Relaxed structures: KMg2Cd2As3

In KMg2Cd2As3, every Mg atom was replaced by Ca or Zn. Each began in the structure of KMg2Cd2As3, and the atoms and the lattice relaxed within its symmetry.

KMg2Cd2As3 (R-3m), relaxed in r2SCAN (VASP):
{"group": "R-3m", "cell": {"a": 4.447, "c": 35.926}, "sites": [["As", "3b", 0, 0, 0.5], ["As", "6c", 0, 0, 0.2703], ["Cd", "6c", 0, 0, 0.4121], ["K", "3a", 0, 0, 0], ["Mg", "6c", 0, 0, 0.1981]]}

KMg2Cd2As3 (R-3m), relaxed in PBEsol (VASP):
{"group": "R-3m", "cell": {"a": 4.419, "c": 35.709}, "sites": [["As", "3b", 0, 0, 0.5], ["As", "6c", 0, 0, 0.2712], ["Cd", "6c", 0, 0, 0.4129], ["K", "3a", 0, 0, 0], ["Mg", "6c", 0, 0, 0.1985]]}

KMg2Cd2As3 (R-3m), relaxed in mBEEF (VASP):
{"group": "R-3m", "cell": {"a": 4.443, "c": 36.128}, "sites": [["As", "3b", 0, 0, 0.5], ["As", "6c", 0, 0, 0.2693], ["Cd", "6c", 0, 0, 0.4126], ["K", "3a", 0, 0, 0], ["Mg", "6c", 0, 0, 0.1979]]}

KMg2Cd2As3 (R-3m), relaxed in LDA (SIESTA):
{"group": "R-3m", "cell": {"a": 4.379, "c": 34.851}, "sites": [["As", "3b", 0, 0, 0.5], ["As", "6c", 0, 0, 0.2732], ["Cd", "6c", 0, 0, 0.4123], ["K", "3a", 0, 0, 0], ["Mg", "6c", 0, 0, 0.1992]]}

KCa2Cd2As3 (R-3m), relaxed in PBEsol (VASP):
{"group": "R-3m", "cell": {"a": 4.497, "c": 39.125}, "sites": [["As", "3b", 0, 0, 0.5], ["As", "6c", 0, 0, 0.2751], ["Ca", "6c", 0, 0, 0.2012], ["Cd", "6c", 0, 0, 0.4041], ["K", "3a", 0, 0, 0]]}

KCa2Cd2As3 (R-3m), relaxed in mBEEF (VASP):
{"group": "R-3m", "cell": {"a": 4.546, "c": 40.239}, "sites": [["As", "3b", 0, 0, 0.5], ["As", "6c", 0, 0, 0.2743], ["Ca", "6c", 0, 0, 0.201], ["Cd", "6c", 0, 0, 0.4016], ["K", "3a", 0, 0, 0]]}

KCa2Cd2As3 (R-3m), relaxed in LDA (SIESTA):
{"group": "R-3m", "cell": {"a": 4.453, "c": 37.904}, "sites": [["As", "3b", 0, 0, 0.5], ["As", "6c", 0, 0, 0.2767], ["Ca", "6c", 0, 0, 0.2018], ["Cd", "6c", 0, 0, 0.4044], ["K", "3a", 0, 0, 0]]}

KZn2Cd2As3 (R-3m), unstable to distortion according to a learned potential, relaxed in r2SCAN (VASP):
{"group": "R-3m", "cell": {"a": 4.428, "c": 34.453}, "sites": [["As", "3b", 0, 0, 0.5], ["As", "6c", 0, 0, 0.2685], ["Cd", "6c", 0, 0, 0.4153], ["K", "3a", 0, 0, 0], ["Zn", "6c", 0, 0, 0.1969]]}

KZn2Cd2As3 (R-3m), unstable to distortion according to a learned potential, relaxed in PBEsol (VASP):
{"group": "R-3m", "cell": {"a": 4.387, "c": 34.234}, "sites": [["As", "3b", 0, 0, 0.5], ["As", "6c", 0, 0, 0.2691], ["Cd", "6c", 0, 0, 0.4163], ["K", "3a", 0, 0, 0], ["Zn", "6c", 0, 0, 0.1968]]}

KZn2Cd2As3 (R-3m), unstable to distortion according to a learned potential, relaxed in mBEEF (VASP):
{"group": "R-3m", "cell": {"a": 4.426, "c": 34.719}, "sites": [["As", "3b", 0, 0, 0.5], ["As", "6c", 0, 0, 0.2678], ["Cd", "6c", 0, 0, 0.4161], ["K", "3a", 0, 0, 0], ["Zn", "6c", 0, 0, 0.1969]]}

KZn2Cd2As3 (R-3m), unstable to distortion according to a learned potential, relaxed in LDA (SIESTA):
{"group": "R-3m", "cell": {"a": 4.333, "c": 33.43}, "sites": [["As", "3b", 0, 0, 0.5], ["As", "6c", 0, 0, 0.2711], ["Cd", "6c", 0, 0, 0.4157], ["K", "3a", 0, 0, 0], ["Zn", "6c", 0, 0, 0.1973]]}
